Relaxed structures from a DFT study of the Σ17 (223) twin boundary in B20 CoSi

They can include metastable forms and reference structures, such as a clean host or a free molecule. Learned potentials proposed many of the starting structures, and made any amorphous part.

The cleaved cell (94 Co and 94 Si atoms, net moment 12.8 μB), relaxed in r2SCAN:
188
Lattice="6.1976 0 0 -3.0988 12.7767 0 0 0 38.6046" pbc="T T F"
Si -1.914 9.218 6.458
Si 4.283 0.66 7.145
Co -0.861 11.198 7.058
Si -2.925 12.235 7.209
Co 0.217 4.615 7.445
Co 1.948 0.95 7.562
Si 4.86 2.976 7.646
Si 1.186 10.45 7.705
Co 3.778 7.37 7.762
Si 2.158 5.679 8.078
Co -0.486 8.915 8.238
Si -0.328 6.615 8.361
Co 3.322 10.071 8.364
Si 1.18 2.919 8.51
Co 1.73 8.101 8.604
Co 4.239 4.921 8.792
Co 5.753 1.19 9.061
Co 0.445 12.493 9.06
Co 3.367 2.35 9.326
Si -0.998 10.812 9.385
Si 2.582 11.795 9.621
Si 4.08 8.349 9.762
Si 1.695 0.719 9.851
Co 0.464 5.066 9.957
Co 1.095 10.117 10.002
Co 2.64 6.512 10.228
Si 5.202 3.314 10.285
Si 2.676 4.256 10.449
Co 0.218 7.654 10.463
Si 4.242 0.844 10.875
Co 1.102 2.641 10.907
Si -1.42 5.927 10.855
Co 3.541 10.301 11.035
Si 2.077 8.542 11.416
Co -0.444 11.811 11.378
Co 0.225 0.173 11.545
Si -0.464 9.534 11.659
Si 1.12 6.055 11.901
Co 3.571 2.786 12.029
Co 4.205 7.859 11.999
Si 1.691 11.207 12.026
Co -0.431 4.287 12.352
Si 2.087 1.082 12.508
Co 3.321 5.396 12.568
Si -0.433 2.048 12.698
Si 1.702 3.681 13.008
Si -2 11.354 12.985
Co 4.216 0.378 13.112
Co 0.452 8.006 13.117
Co 2.665 9.556 13.436
Si -1.022 6.288 13.551
Si 2.658 7.277 13.742
Co 0.198 10.675 13.683
Si 4.211 3.817 14.026
Co 1.107 5.603 14.141
Si -1.411 8.935 14.083
Co 0.462 0.538 14.214
Co 2.663 2.061 14.516
Si 2.084 11.586 14.633
Co 0.216 3.151 14.728
Si -0.441 12.579 14.836
Si 1.106 9.069 15.055
Si 4.797 1.446 15.189
Co 3.558 5.761 15.248
Co -1.987 10.895 15.202
Co -0.451 7.29 15.555
Si 2.088 4.046 15.696
Co 3.294 8.396 15.757
Si -0.444 5.029 15.906
Si 1.119 1.585 16.197
Si 1.671 6.665 16.178
Co 4.223 3.371 16.312
Co 0.467 11.043 16.301
Si -1.016 9.306 16.698
Co 2.677 12.593 16.654
Co 3.316 0.909 16.881
Si 2.662 10.317 16.891
Si 4.215 6.784 17.253
Co 1.111 8.622 17.269
Si -1.395 11.959 17.288
Co 0.47 3.542 17.412
Co 2.666 5.036 17.716
Si 5.191 1.847 17.897
Co 0.171 6.171 17.945
Si 2.703 2.794 18.097
Si 1.106 12.086 18.243
Co 3.587 8.781 18.303
Co 1.136 1.123 18.472
Si 4.803 4.519 18.508
Si 2.17 7.032 18.694
Co -0.436 10.228 18.71
Co 3.359 11.374 18.996
Si -0.732 7.842 19.265
Si 1.697 9.646 19.265
Si 1.137 4.579 19.367
Co 3.603 1.265 19.568
Si -0.971 12.206 19.939
Co -0.43 2.751 20.006
Si 5.76 0.472 20.14
Co 3.427 3.898 20.242
Co 1.178 11.55 20.408
Si 1.771 2.311 20.549
Co -0.684 5.566 20.477
Co 2.765 8.047 20.506
Si -1.844 9.757 20.47
Si 0.974 6.971 21.146
Si 3.39 6.009 21.271
Co 1.209 4.463 21.568
Co -1.145 7.855 21.623
Si 1.913 9.763 21.648
Co 2.683 0.345 21.84
Si 4.148 2.125 21.818
Co -2.729 11.628 21.761
Co -0.331 10.402 22.218
Si 0.495 1.042 22.375
Si 5.113 4.446 22.427
Si 1.348 12.064 22.703
Co 2.087 2.609 22.801
Co 2.629 7.717 22.889
Co 0.39 6.261 23.154
Si -2.113 9.457 23.181
Co 2.901 5.11 23.321
Si 0.381 8.519 23.359
Co -0.511 2.514 23.695
Si 4.481 6.818 23.745
Si -1.159 11.988 23.655
Co 1.99 10.165 23.85
Co 3.575 0.986 24.146
Si 0.998 4.209 24.141
Co 2.877 12.642 24.322
Si 3.558 3.238 24.455
Si 1.402 1.6 24.78
Co -1.128 4.891 24.822
Si 1.959 6.676 24.773
Co -0.484 10.019 24.89
Co 3.512 8.482 25.228
Si 1 11.743 25.337
Co -0.24 7.374 25.449
Si 3.534 10.753 25.534
Si 5.098 1.454 25.772
Co 2.634 4.746 25.948
Si 1.378 9.099 25.876
Co -1.127 12.431 25.908
Co 0.424 3.216 26.201
Si 4.097 6.469 26.397
Co 2.882 2.108 26.479
Si 0.425 5.481 26.573
Si 4.505 3.84 26.909
Si -1.126 8.975 26.85
Co 1.966 7.17 26.999
Co 2.624 12.265 27.007
Si 0.995 1.208 27.432
Co 0.419 10.752 27.351
Co 2.876 9.634 27.563
Si 3.529 0.224 27.666
Si 1.973 3.701 27.853
Co 5.063 1.894 28.038
Si -1.708 11.372 28.024
Co -0.47 7.012 28.101
Co 3.55 5.479 28.399
Si 1.014 8.741 28.541
Co -0.214 4.396 28.611
Si 3.522 7.743 28.731
Si 1.409 6.124 29.048
Si 1.975 11.225 28.952
Co 2.622 1.727 29.132
Co -1.115 9.407 29.065
Co 0.432 0.249 29.454
Si 4.127 3.46 29.55
Si 0.416 2.494 29.753
Co -0.32 11.881 29.825
Co 1.973 4.137 30.035
Si -1.122 5.977 30.157
Si 4.421 0.797 30.251
Co 2.627 9.231 30.257
Co 0.374 7.737 30.51
Si -2.136 10.954 30.741
Co 2.899 6.591 30.751
Si 0.495 9.976 30.876
Si -1.707 8.228 31.135
Co 2.011 11.62 31.062
Si 1.948 0.791 31.175
Co -0.43 4.037 31.263
Co 3.528 2.545 31.494
Si 0.957 5.777 31.603
Co -0.188 1.469 31.699
Si 3.609 4.762 31.82
Si 1.437 3.052 32.146

One form of the boundary (94 Co and 94 Si atoms, net moment 9.9 μB), relaxed in r2SCAN:
188
Lattice="6.1976 0 0 -3.0988 12.7767 0 0 0 25.6696" pbc="T T T"
Si 3.539 0.212 0.026
Si 1.985 3.693 0.248
Co 5.091 1.883 0.382
Si -1.7 11.344 0.397
Co -0.455 7.01 0.462
Co 3.547 5.478 0.765
Co -0.197 4.37 0.947
Si 1.008 8.735 0.917
Si 3.542 7.743 1.124
Si 1.424 6.097 1.389
Si 1.978 11.205 1.41
Co 2.629 1.733 1.497
Co -1.125 9.408 1.533
Co 0.421 0.191 1.855
Si 4.116 3.463 1.897
Si 0.433 2.459 2.09
Co -0.217 11.875 2.089
Si 4.492 0.822 2.488
Co 1.988 4.145 2.47
Si -1.117 5.977 2.46
Co 2.623 9.242 2.626
Co 0.428 7.734 2.924
Co 2.926 6.597 3.149
Si -2.094 10.941 3.101
Si 0.398 9.987 3.304
Si 1.991 0.694 3.45
Co -0.493 3.986 3.513
Si -1.704 8.259 3.685
Co 1.963 11.659 3.692
Co 3.536 2.548 3.916
Si 0.928 5.733 3.9
Co -0.263 1.402 4.204
Si 1.402 3.131 4.475
Si 3.828 4.932 4.475
Si 1.953 8.189 4.567
Co -0.508 11.499 4.787
Si 4.069 0.571 5.15
Co 3.541 9.983 5.197
Co -0.341 8.878 5.436
Si -2.664 12.297 5.361
Co 1.92 1.223 5.618
Si 4.938 3.025 5.686
Co 0.336 4.731 5.719
Co 3.802 7.248 5.657
Si 1.336 10.453 5.772
Si 2.125 5.832 6.354
Si -0.295 6.763 6.494
Co 4.237 4.943 6.837
Co 1.859 8.272 6.768
Si 1.18 3.013 6.859
Co 5.821 1.156 6.976
Si -1.056 10.666 7.046
Co 0.411 12.439 7.053
Co 3.424 2.385 7.434
Si 4.14 8.346 7.623
Si 2.602 11.74 7.589
Si 1.745 0.723 7.919
Co 1.005 10.175 8.014
Co 0.461 5.062 8.107
Si 5.205 3.322 8.4
Co 2.672 6.515 8.391
Co 0.191 7.651 8.549
Si 2.71 4.257 8.573
Si 4.25 0.797 8.872
Co 3.602 10.266 8.915
Si -1.397 5.953 8.959
Co 1.102 2.619 9.07
Si 2.084 8.583 9.348
Co -0.48 11.804 9.358
Co 0.211 0.145 9.538
Si -0.463 9.546 9.666
Si 1.116 6.094 10.001
Co 4.212 7.883 10.011
Si 1.687 11.184 9.993
Co 3.575 2.769 10.118
Co -0.428 4.292 10.455
Si 2.086 1.045 10.561
Co 3.327 5.408 10.656
Si -0.439 2.028 10.762
Si -2.011 11.334 10.972
Co 4.218 0.356 11.124
Si 1.708 3.678 11.102
Co 0.438 8.032 11.166
Co 2.659 9.562 11.409
Si -1.017 6.303 11.613
Co 0.205 10.677 11.693
Si 2.657 7.3 11.779
Si 4.215 3.81 12.096
Si -1.418 8.947 12.109
Co 1.115 5.608 12.211
Co 0.465 0.525 12.252
Co 2.67 2.048 12.574
Si 2.085 11.58 12.648
Co 0.214 3.142 12.801
Si -0.441 12.565 12.861
Si 1.114 9.083 13.082
Si 4.799 1.433 13.231
Co -1.992 10.894 13.216
Co 3.554 5.767 13.297
Co -0.449 7.299 13.6
Si 2.091 4.041 13.752
Co 3.296 8.407 13.782
Si -0.443 5.033 13.959
Si 1.12 1.572 14.245
Si 1.675 6.68 14.224
Co 0.469 11.044 14.332
Co 4.224 3.369 14.368
Si -1.017 9.314 14.732
Co 2.678 12.586 14.689
Co 3.316 0.902 14.924
Si 2.665 10.318 14.925
Si 4.216 6.799 15.295
Co 1.111 8.632 15.305
Si -1.394 11.954 15.323
Co 0.476 3.535 15.461
Co 2.671 5.043 15.759
Si 5.193 1.836 15.936
Co 0.172 6.18 15.984
Si 2.701 2.79 16.139
Co 3.592 8.791 16.347
Si 1.108 12.083 16.285
Co 1.135 1.117 16.526
Si 4.803 4.518 16.52
Si 2.17 7.044 16.735
Co -0.437 10.228 16.751
Co 3.362 11.375 17.039
Si -0.729 7.845 17.31
Si 1.697 9.646 17.31
Si 1.146 4.588 17.401
Co 3.607 1.278 17.622
Co -0.442 2.793 18.032
Si -0.97 12.205 17.985
Si 5.762 0.48 18.196
Co 3.44 3.899 18.271
Co -0.704 5.529 18.492
Si -1.839 9.752 18.521
Co 1.179 11.554 18.453
Si 1.763 2.323 18.607
Co 2.763 8.045 18.554
Si 0.974 6.945 19.189
Si 3.394 6.014 19.329
Co 1.239 4.505 19.603
Co -1.138 7.834 19.672
Si 1.919 9.764 19.694
Co -2.722 11.621 19.811
Co 2.688 0.338 19.888
Si 4.154 2.111 19.88
Co -0.325 10.392 20.269
Si 0.497 1.036 20.424
Si -1.041 4.431 20.458
Co 2.094 2.602 20.849
Si 1.354 12.054 20.754
Co 2.638 7.715 20.942
Co 0.427 6.262 21.226
Si -2.107 9.455 21.235
Co 2.908 5.126 21.384
Si 0.389 8.52 21.408
Co -0.503 2.51 21.749
Si -1.151 11.98 21.707
Si 4.496 6.823 21.794
Co 1.997 10.157 21.905
Co 3.579 0.973 22.193
Si 1.015 4.194 22.183
Co 2.888 12.631 22.373
Si 3.562 3.23 22.501
Si 1.412 1.593 22.828
Co -1.113 4.893 22.846
Si 1.983 6.683 22.835
Co -0.476 10.008 22.953
Co 3.526 8.485 23.29
Si 1.013 11.732 23.395
Co -0.228 7.368 23.491
Si 3.537 10.749 23.597
Si 5.109 1.443 23.807
Si 1.391 9.099 23.937
Co 2.661 4.745 24.001
Co -1.12 12.42 23.959
Co 0.44 3.215 24.244
Si 4.115 6.474 24.448
Co 2.894 2.1 24.528
Si 0.442 5.477 24.614
Si 4.517 3.83 24.943
Si -1.116 8.966 24.931
Co 1.984 7.168 25.046
Co 2.634 12.252 25.086
Co 0.428 10.729 25.409
Si 1.014 1.197 25.483
Co 2.885 9.635 25.636

One form of the boundary (94 Co and 94 Si atoms, net moment 10.2 μB), relaxed in r2SCAN:
188
Lattice="6.1976 0 0 -3.0988 12.7767 0 0 0 25.6964" pbc="T T T"
Si 3.517 0.18 -0.001
Si 1.962 3.663 0.216
Co 5.069 1.853 0.358
Co -0.478 6.984 0.407
Si -1.72 11.311 0.373
Co 3.512 5.445 0.703
Co -0.223 4.343 0.903
Si 0.989 8.704 0.886
Si 3.524 7.723 1.084
Si 1.398 6.069 1.343
Si 1.959 11.173 1.385
Co 2.61 1.704 1.466
Co -1.143 9.379 1.529
Co 0.403 0.168 1.831
Si 4.099 3.432 1.863
Si 0.411 2.441 2.063
Co -0.236 11.844 2.063
Si -1.149 5.938 2.326
Co 1.98 4.116 2.443
Si 4.474 0.785 2.451
Co 2.61 9.221 2.609
Co 0.444 7.723 2.886
Co 2.883 6.593 3.075
Si -2.119 10.929 3.083
Si 0.392 9.96 3.275
Si 1.973 0.659 3.427
Co -0.521 3.944 3.518
Si -1.713 8.359 3.743
Co 1.938 11.632 3.668
Co 3.505 2.496 3.879
Si 0.987 5.688 3.865
Co -0.281 1.372 4.173
Si 1.368 3.079 4.445
Si 3.568 4.752 4.388
Co -1.103 6.35 4.519
Si 2.006 8.106 4.531
Co -0.523 11.456 4.77
Si 4.055 0.531 5.121
Co 3.47 9.992 5.186
Si -2.674 12.283 5.342
Co 1.912 1.206 5.6
Si 4.919 3 5.645
Co 0.375 4.703 5.698
Co -0.544 8.836 5.771
Si 1.271 10.392 5.755
Si 2.2 5.937 6.276
Si -0.249 6.734 6.568
Co 1.86 8.237 6.683
Si 1.216 3.017 6.845
Co 4.278 4.966 6.754
Co 5.82 1.167 6.958
Co 0.41 12.442 7.04
Si -1.078 10.702 7.09
Co 3.443 2.404 7.415
Si 4.012 8.454 7.473
Si 2.609 11.74 7.55
Si 1.755 0.74 7.902
Co 1.039 10.167 7.997
Co 0.495 5.081 8.084
Co 2.711 6.544 8.347
Si 5.232 3.339 8.372
Si 2.744 4.286 8.537
Co 0.255 7.673 8.546
Si 4.268 0.815 8.85
Si -1.374 5.993 8.906
Co 3.606 10.322 8.939
Co 1.127 2.642 9.055
Si 2.123 8.61 9.342
Co -0.453 11.825 9.347
Co 0.232 0.175 9.519
Si -0.449 9.572 9.646
Si 1.147 6.112 9.975
Co 4.24 7.916 9.962
Si 1.705 11.215 9.982
Co 3.597 2.8 10.096
Co -0.409 4.317 10.424
Si 2.107 1.075 10.547
Co 3.356 5.443 10.619
Si -0.418 2.055 10.744
Si -1.987 11.374 10.967
Co 4.238 0.388 11.111
Si 1.73 3.703 11.08
Co 0.46 8.059 11.143
Co 2.684 9.59 11.398
Si -0.989 6.331 11.572
Si 2.68 7.33 11.744
Co 0.224 10.708 11.675
Si 4.239 3.837 12.078
Si -1.395 8.98 12.079
Co 0.486 0.557 12.241
Co 1.138 5.633 12.182
Co 2.693 2.081 12.561
Si 2.104 11.61 12.635
Co 0.233 3.171 12.782
Si -0.418 12.596 12.847
Si 1.137 9.114 13.064
Si 4.819 1.465 13.221
Co -1.97 10.924 13.206
Co 3.577 5.793 13.255
Co -0.414 7.332 13.552
Si 2.11 4.073 13.734
Co 3.322 8.434 13.752
Si -0.426 5.054 13.932
Si 1.14 1.604 14.233
Si 1.701 6.708 14.191
Co 0.489 11.073 14.315
Co 4.242 3.398 14.377
Si -1.001 9.344 14.711
Co 2.696 12.609 14.679
Co 3.335 0.933 14.911
Si 2.688 10.335 14.911
Si 4.248 6.838 15.174
Co 1.119 8.661 15.292
Si -1.375 11.991 15.299
Co 0.488 3.556 15.457
Co 2.654 5.054 15.735
Si 5.217 1.848 15.932
Co 0.216 6.183 15.923
Si 2.707 2.817 16.123
Si 1.126 12.118 16.275
Co 3.62 8.833 16.366
Co 1.161 1.145 16.516
Si 4.812 4.418 16.591
Si 2.111 7.089 16.714
Co -0.406 10.281 16.727
Co 3.38 11.405 17.021
Si -0.469 8.025 17.236
Si 1.731 9.698 17.293
Si 1.093 4.67 17.38
Co 4.202 6.426 17.367
Co 3.622 1.321 17.618
Co -0.371 2.784 18.034
Si -0.957 12.246 17.969
Si 5.772 0.494 18.19
Co 1.187 11.571 18.448
Co 2.723 8.074 18.547
Si -1.82 9.777 18.493
Si 1.827 2.384 18.604
Co 3.643 3.94 18.619
Si 0.899 6.84 19.124
Si 3.348 6.043 19.416
Co 1.239 4.54 19.531
Co -1.179 7.81 19.602
Si 1.883 9.76 19.694
Co -2.721 11.61 19.806
Co 2.689 0.334 19.888
Si 4.177 2.075 19.938
Si -0.913 4.323 20.322
Co -0.344 10.373 20.263
Si 0.49 1.037 20.399
Co 2.06 2.61 20.845
Si 1.344 12.036 20.75
Co 2.604 7.696 20.932
Co 0.388 6.233 21.195
Si -2.133 9.437 21.22
Co 2.844 5.104 21.395
Si 0.355 8.491 21.385
Si -1.169 11.961 21.699
Co -0.507 2.455 21.787
Si 4.473 6.784 21.754
Co 1.972 10.135 21.904
Co 3.552 0.951 22.195
Si 0.976 4.167 22.19
Co 2.867 12.602 22.367
Si 3.548 3.204 22.494
Si 1.394 1.562 22.83
Co -1.142 4.861 22.81
Si 1.952 6.664 22.823
Co -0.499 9.976 22.945
Co 3.508 8.46 23.272
Si 0.992 11.702 23.395
Co -0.257 7.334 23.467
Si 3.517 10.722 23.592
Si 5.086 1.403 23.816
Si 1.369 9.073 23.928
Co 2.638 4.718 23.991
Co -1.14 12.388 23.959
Co 0.415 3.187 24.247
Si 4.087 6.446 24.42
Co 2.875 2.069 24.524
Si 0.418 5.446 24.592
Si 4.493 3.797 24.927
Si -1.14 8.94 24.926
Co 1.961 7.143 25.03
Co 2.613 12.22 25.089
Co 0.406 10.695 25.409
Si 0.995 1.167 25.484
Co 2.865 9.606 25.63

One form of the boundary (94 Co and 94 Si atoms, net moment 15.8 μB), relaxed in r2SCAN:
188
Lattice="6.1976 0 0 -3.0988 12.7767 0 0 0 25.749" pbc="T T T"
Si 4.378 2.977 0.24
Si 0.681 10.651 0.328
Co 1.28 1.186 0.374
Co 1.929 6.29 0.39
Co -0.28 4.75 0.69
Si 3.393 8.018 0.819
Co 2.175 3.641 0.949
Si -0.276 7.027 1.006
Si 3.796 5.365 1.342
Si -1.838 10.505 1.326
Co 1.262 8.708 1.41
Co 5.012 1.024 1.486
Co -0.291 12.268 1.816
Si 0.298 2.741 1.891
Co 2.16 11.177 2.039
Si 2.833 1.76 2.134
Si 1.273 5.237 2.321
Si 0.689 0.113 2.442
Co 4.37 3.433 2.489
Co -1.196 8.553 2.497
Co 2.82 7.024 2.825
Co -0.902 5.921 3.021
Si 0.294 10.268 2.985
Si 2.801 9.285 3.172
Si 1.246 12.759 3.449
Si 0.679 7.662 3.463
Co 1.951 3.269 3.645
Co -1.856 10.94 3.618
Co -0.3 1.776 3.907
Si 3.406 5.004 3.96
Co 2.163 0.66 4.202
Si -0.255 4.018 4.226
Co 1.292 5.71 4.532
Si -1.816 7.529 4.454
Si 3.801 2.312 4.82
Co 1.916 10.703 4.83
Co -0.276 9.277 4.952
Si -2.841 12.529 4.985
Co 2.138 8.156 5.157
Co -1.214 5.552 5.542
Si -0.38 11.529 5.455
Si 1.259 2.305 5.572
Co 4.418 0.275 5.685
Si -2.371 9.806 5.709
Co 2.848 4.103 6.025
Si 0.364 7.019 6.174
Si 2.878 6.337 6.262
Co -1.687 7.892 6.703
Si 5.088 3.731 6.785
Co 1.263 0.394 6.922
Si 0.4 9.323 7.09
Co 3.465 2.021 7.294
Si 2.655 11.591 7.251
Co 2.534 9.389 7.483
Co 0.923 3.028 7.591
Si 0.27 12.527 7.625
Si 5.536 1.352 7.836
Co -1.243 10.752 7.793
Co 4.229 5.703 7.999
Si 2.812 3.946 8.406
Co 0.303 7.26 8.379
Si 0.307 5.008 8.565
Si 1.855 1.47 8.93
Si 2.46 6.827 8.859
Co 1.14 11.001 8.998
Co 4.953 3.31 9.059
Co -2.834 12.484 9.323
Si -0.405 9.213 9.439
Si 3.39 10.149 9.494
Co 4.064 0.858 9.595
Si -1.277 6.853 9.917
Co 1.821 8.592 10.045
Si -0.727 11.85 9.983
Co 1.173 3.48 10.123
Co 3.382 5.007 10.36
Si -0.273 1.73 10.562
Co 0.949 6.127 10.624
Si 3.376 2.735 10.764
Si 1.835 12 10.985
Co 1.838 1.042 11.144
Si -0.676 4.42 11.068
Co -1.938 8.769 11.123
Si 2.803 7.046 11.541
Co 0.256 10.262 11.451
Co -2.177 11.372 11.686
Si 0.287 8.009 11.776
Si 1.838 4.539 12.044
Si 2.39 9.654 12.091
Co 4.286 1.209 12.244
Co -1.273 6.341 12.162
Co 0.291 2.75 12.549
Co 4.027 3.856 12.742
Si -0.301 12.268 12.665
Si 0.278 0.479 12.865
Si -1.279 9.799 13.114
Si 2.418 2.126 13.203
Co 1.819 11.591 13.249
Co 1.17 6.487 13.264
Co 3.379 8.027 13.565
Si -0.294 4.759 13.694
Co 0.923 9.136 13.823
Si 3.375 5.75 13.88
Si 4.936 2.272 14.2
Si -0.697 7.412 14.216
Co 1.837 4.069 14.285
Co -1.913 11.752 14.361
Co 3.39 0.509 14.691
Si 2.8 10.035 14.765
Co 0.939 1.6 14.914
Si 0.266 11.016 15.008
Si 1.826 7.54 15.195
Si 2.41 12.663 15.317
Co 4.295 4.224 15.371
Co -1.271 9.344 15.364
Co 0.278 5.753 15.699
Si 2.805 2.509 15.86
Co 4.001 6.856 15.896
Si 0.298 3.491 16.047
Si 1.853 0.018 16.324
Si 2.42 5.114 16.337
Co 4.955 1.836 16.492
Co 1.148 9.508 16.519
Si -0.307 7.773 16.835
Co 3.399 11.001 16.781
Si 3.353 8.758 17.101
Co 0.936 12.117 17.077
Si 4.915 5.247 17.328
Co 1.807 7.066 17.406
Co 1.182 2.073 17.705
Si -0.703 10.465 17.695
Co 3.374 3.499 17.826
Si 5.939 0.248 17.86
Co 0.961 4.62 18.031
Si 3.479 1.248 18.329
Co 4.312 7.225 18.416
Si 1.84 10.472 18.447
Si 5.47 2.971 18.583
Co -1.319 12.502 18.559
Co 0.251 8.674 18.9
Si 2.735 5.758 19.048
Si 0.221 6.44 19.137
Co 4.786 4.884 19.577
Si -1.989 9.045 19.659
Co 1.836 12.383 19.796
Si 2.699 3.454 19.965
Si 0.444 1.185 20.126
Co -0.366 10.755 20.168
Co 0.565 3.388 20.358
Si 2.829 0.249 20.5
Co 2.176 9.748 20.465
Co 4.342 2.025 20.667
Si -2.437 11.425 20.71
Co -1.13 7.074 20.874
Co 2.796 5.517 21.254
Si 0.287 8.831 21.281
Si 2.791 7.769 21.439
Si 0.639 5.949 21.733
Si 1.244 11.306 21.805
Co 1.959 1.776 21.873
Co -1.854 9.467 21.933
Co 5.932 0.293 22.197
Si 3.504 3.563 22.314
Si -0.291 2.628 22.369
Co -0.965 11.918 22.47
Si 4.376 5.923 22.791
Si 3.826 0.927 22.858
Co 1.278 4.184 22.919
Co 1.926 9.297 22.998
Co -0.283 7.769 23.235
Si 3.372 11.047 23.436
Co 2.149 6.65 23.498
Si -0.277 10.041 23.638
Si 1.264 0.777 23.86
Si 3.775 8.357 23.943
Co 5.037 4.008 23.998
Co 1.261 11.735 24.018
Co 2.842 2.515 24.325
Si 0.296 5.731 24.416
Co 5.275 1.404 24.561
Si 2.812 4.767 24.65
Si 1.26 8.238 24.918
Si 0.709 3.123 24.965
Co 4.372 6.435 25.036
Co -1.187 11.568 25.119
Co 2.807 10.027 25.424
Si 3.399 0.509 25.54
Co -0.928 8.921 25.617
Si 2.821 12.298 25.74

One form of the boundary (94 Co and 94 Si atoms, net moment 7.6 μB), relaxed in r2SCAN:
188
Lattice="6.1976 0 0 -3.0988 12.7767 0 0 0 25.5586" pbc="T T T"
Si 3.552 0.226 0.02
Si 1.993 3.723 0.24
Co 5.103 1.906 0.381
Si -1.688 11.349 0.392
Co -0.448 7.01 0.463
Co 3.549 5.489 0.751
Co -0.192 4.388 0.95
Si 1.024 8.725 0.911
Si 3.562 7.747 1.126
Si 1.428 6.116 1.428
Si 1.998 11.216 1.393
Co 2.636 1.759 1.472
Co -1.102 9.415 1.541
Co 0.436 0.219 1.848
Si 4.129 3.482 1.881
Si 0.436 2.498 2.114
Co -0.202 11.896 2.059
Si -1.1 5.954 2.413
Si 4.511 0.825 2.451
Co 2.006 4.164 2.488
Co 2.661 9.263 2.614
Co 0.472 7.752 2.941
Si -2.075 10.979 3.081
Co 2.892 6.636 3.179
Si 0.435 10.018 3.229
Si 2.003 0.712 3.429
Co -0.486 3.976 3.612
Co 1.977 11.683 3.662
Co 3.534 2.471 3.83
Si -1.658 8.416 3.771
Co -0.239 1.435 4.193
Si 1.035 5.654 4.161
Si 3.556 4.73 4.388
Si 1.969 8.291 4.511
Si 1.455 3.212 4.551
Co -1.073 6.416 4.611
Co -0.469 11.494 4.737
Si 4.076 0.562 5.104
Co 3.571 10.083 5.189
Si -2.641 12.332 5.33
Co 1.926 1.243 5.6
Si 4.889 2.974 5.613
Si 1.325 10.487 5.739
Si 3.323 6.754 5.89
Co -0.437 8.773 5.929
Co 2.016 4.882 6.154
Si 0.344 6.519 6.424
Co 2.053 8.424 6.661
Co 4.352 4.836 6.752
Co 5.805 1.184 6.93
Si 1.131 2.974 6.907
Co 0.413 12.448 7.019
Si -1.111 10.72 7.058
Co 3.415 2.366 7.399
Si -2.022 8.429 7.646
Si 2.595 11.749 7.551
Si 1.735 0.718 7.893
Co 0.986 10.16 7.966
Co 0.45 4.975 8.055
Co 2.688 6.48 8.17
Si 5.199 3.292 8.363
Co 0.191 7.686 8.391
Si 2.686 4.258 8.495
Si 4.242 0.792 8.84
Si -1.407 5.943 8.834
Co 3.55 10.292 8.921
Co 1.093 2.587 9.088
Si 2.093 8.528 9.268
Co -0.5 11.794 9.306
Co 0.196 0.137 9.5
Si -0.489 9.539 9.616
Si 1.127 6.083 9.891
Co 4.208 7.859 9.949
Si 1.66 11.173 9.957
Co 3.566 2.767 10.059
Co -0.445 4.286 10.402
Si 2.074 1.034 10.526
Co 3.318 5.397 10.566
Si -0.457 2.021 10.73
Si -2.027 11.327 10.933
Co 4.204 0.347 11.08
Si 1.701 3.683 11.054
Co 0.446 8.01 11.066
Co 2.648 9.536 11.357
Si -1.021 6.292 11.531
Co 0.182 10.655 11.635
Si 2.653 7.279 11.709
Si 4.201 3.816 12.038
Si -1.424 8.921 12.036
Co 1.108 5.61 12.14
Co 0.45 0.507 12.205
Co 2.662 2.048 12.519
Si 2.071 11.554 12.594
Co 0.196 3.143 12.748
Si -0.453 12.551 12.8
Si 1.106 9.054 13.019
Si 4.787 1.428 13.171
Co 3.546 5.767 13.242
Co -2.004 10.871 13.161
Co -0.45 7.287 13.531
Si 2.075 4.051 13.691
Co 3.291 8.389 13.729
Si -0.464 5.03 13.905
Si 1.101 1.561 14.173
Si 1.671 6.66 14.207
Co 4.201 3.362 14.32
Co 0.463 11.017 14.252
Co 2.663 12.558 14.627
Si -1.03 9.295 14.66
Co 3.3 0.881 14.838
Si 2.663 10.279 14.893
Si 4.199 6.822 15.192
Si -1.412 11.952 15.23
Co 1.092 8.612 15.267
Co 0.438 3.514 15.393
Co 2.626 5.025 15.72
Si 5.174 1.797 15.86
Si 2.664 2.759 16.008
Co 0.207 6.14 15.958
Si 1.096 12.065 16.208
Co 1.122 1.094 16.442
Co 3.585 8.801 16.391
Si 4.756 4.361 16.55
Co -0.436 10.306 16.609
Si 2.064 7.123 16.94
Co 3.338 11.342 16.973
Si -0.457 8.047 17.167
Si 1.13 4.486 17.29
Si 1.644 9.564 17.33
Co 4.171 6.361 17.39
Co 3.568 1.283 17.516
Si -0.977 12.215 17.883
Co -0.472 2.694 17.969
Si 5.74 0.444 18.109
Si -1.79 9.803 18.393
Co 1.173 11.534 18.379
Si 1.774 2.289 18.518
Co 3.535 4.004 18.709
Si -0.224 6.023 18.67
Co 1.083 7.894 18.934
Si 2.754 6.258 19.203
Co 1.046 4.353 19.44
Co -1.254 7.94 19.532
Si 1.968 9.803 19.686
Co -2.706 11.593 19.71
Co 2.685 0.329 19.798
Si 4.21 2.057 19.837
Co -0.316 10.411 20.179
Si 0.503 1.028 20.33
Si 5.12 4.348 20.425
Co 2.113 2.616 20.745
Si 1.364 12.059 20.672
Co 2.649 7.801 20.835
Co 0.411 6.297 20.949
Si -2.101 9.485 21.142
Co 2.908 5.091 21.171
Si 0.413 8.519 21.274
Si 4.506 6.834 21.613
Si -1.143 11.984 21.619
Co -0.451 2.485 21.7
Co 2.006 10.19 21.867
Si 1.006 4.248 22.047
Co 3.599 0.983 22.085
Co 2.903 12.64 22.279
Si 3.588 3.238 22.395
Si 1.439 1.604 22.737
Co -1.11 4.918 22.728
Si 1.972 6.694 22.671
Co -0.467 10.009 22.838
Co 3.544 8.491 23.181
Co -0.219 7.379 23.345
Si 1.025 11.743 23.306
Si 3.556 10.756 23.509
Si 5.126 1.45 23.712
Co 2.652 4.767 23.845
Si 1.398 9.094 23.833
Co -1.105 12.429 23.859
Co 0.451 3.24 24.137
Si 4.12 6.484 24.31
Co 2.917 2.122 24.415
Si 0.446 5.498 24.488
Si 4.523 3.856 24.815
Si -1.102 8.96 24.818
Co 1.991 7.167 24.919
Co 2.648 12.27 24.984
Co 0.437 10.729 25.298
Si 1.028 1.223 25.373
Co 2.902 9.634 25.528
